Relaxed structures: Hg0.6875Cd0.3125Te/Hg0.5625Mg0.4375Te on CdTe(001)

Each layer is strained to the substrate's lattice, and an alloy is one quasirandom cell.

A superlattice of the two layers (Cd6Hg31Mg11Te48), relaxed in r2SCAN:
96
Lattice="9.232 0 0 0 9.232 0 0 0 38.9955" pbc="T T T"
Hg 9.228 0.001 0.798
Hg -0.001 4.624 0.801
Hg 4.619 4.625 0.806
Cd 4.614 9.227 0.806
Te 2.307 4.616 2.437
Te 6.927 4.62 2.448
Te 2.305 9.23 2.433
Te 6.921 9.229 2.441
Hg 2.306 2.305 4.076
Hg 6.923 2.306 4.08
Hg 2.306 6.924 4.078
Hg 6.924 6.926 4.086
Te 0 2.306 5.718
Te 4.614 2.307 5.721
Te 0.002 6.925 5.721
Te 4.612 6.921 5.724
Hg 0 0 7.359
Hg 0 4.615 7.357
Cd 4.616 4.613 7.357
Hg 4.615 9.231 7.361
Te 6.924 0 9.005
Te 2.312 4.619 8.996
Te 6.918 4.616 8.998
Te 2.307 9.227 9.002
Hg 2.309 2.307 10.636
Cd 6.923 2.311 10.631
Cd 2.307 6.92 10.637
Cd 6.921 6.921 10.634
Te 4.622 2.303 12.273
Te 9.228 2.307 12.268
Te 4.614 6.93 12.268
Te 9.23 6.925 12.264
Hg 9.229 0 13.915
Hg -0.001 4.616 13.909
Hg 4.615 4.616 13.912
Cd 4.612 9.231 13.911
Te 6.915 0.004 15.547
Te 2.306 4.614 15.548
Te 6.924 4.614 15.548
Te 2.309 0.001 15.55
Hg 2.311 2.307 17.195
Hg 6.918 2.308 17.195
Hg 2.31 6.923 17.187
Hg 6.916 6.926 17.184
Te 4.615 2.323 18.848
Te 9.23 2.309 18.828
Te 4.615 6.895 18.839
Te 9.227 6.934 18.816
Mg 4.621 4.61 20.442
Hg 9.23 0.003 20.466
Hg 9.217 4.627 20.457
Hg 4.618 9.22 20.459
Te 2.342 4.665 22.046
Te 6.877 4.615 22.078
Te 2.309 9.219 22.106
Te 6.924 9.225 22.122
Hg 2.319 2.341 23.686
Mg 6.93 2.314 23.65
Mg 2.306 6.922 23.687
Mg 6.925 6.91 23.667
Te 4.62 6.871 25.239
Te 9.227 6.87 25.238
Te 4.669 2.343 25.284
Te 9.195 2.347 25.275
Mg 4.628 4.621 26.893
Mg 9.224 4.62 26.893
Hg 4.633 9.213 26.859
Hg 9.225 9.218 26.854
Te 2.311 4.61 28.432
Te 6.926 4.663 28.467
Te 2.312 9.227 28.482
Te 6.929 9.206 28.522
Hg 2.313 2.313 30.105
Hg 6.918 2.328 30.102
Hg 2.317 6.907 30.107
Mg 6.916 6.913 30.106
Te -0.001 2.317 31.736
Te 4.652 6.882 31.725
Te 9.203 6.925 31.7
Te 4.615 2.331 31.757
Hg 4.623 9.214 33.346
Mg 4.616 4.62 33.352
Hg 9.214 4.631 33.368
Hg 9.228 9.226 33.351
Te 6.873 4.622 34.991
Te 2.337 4.662 34.954
Te 2.31 9.2 34.982
Te 6.925 9.227 35.019
Mg 6.926 2.318 36.547
Hg 2.319 2.324 36.566
Mg 2.307 6.919 36.589
Mg 6.92 6.916 36.575
Te 4.616 6.936 38.142
Te 9.227 6.926 38.132
Te 4.657 2.302 38.171
Te 9.206 2.313 38.153
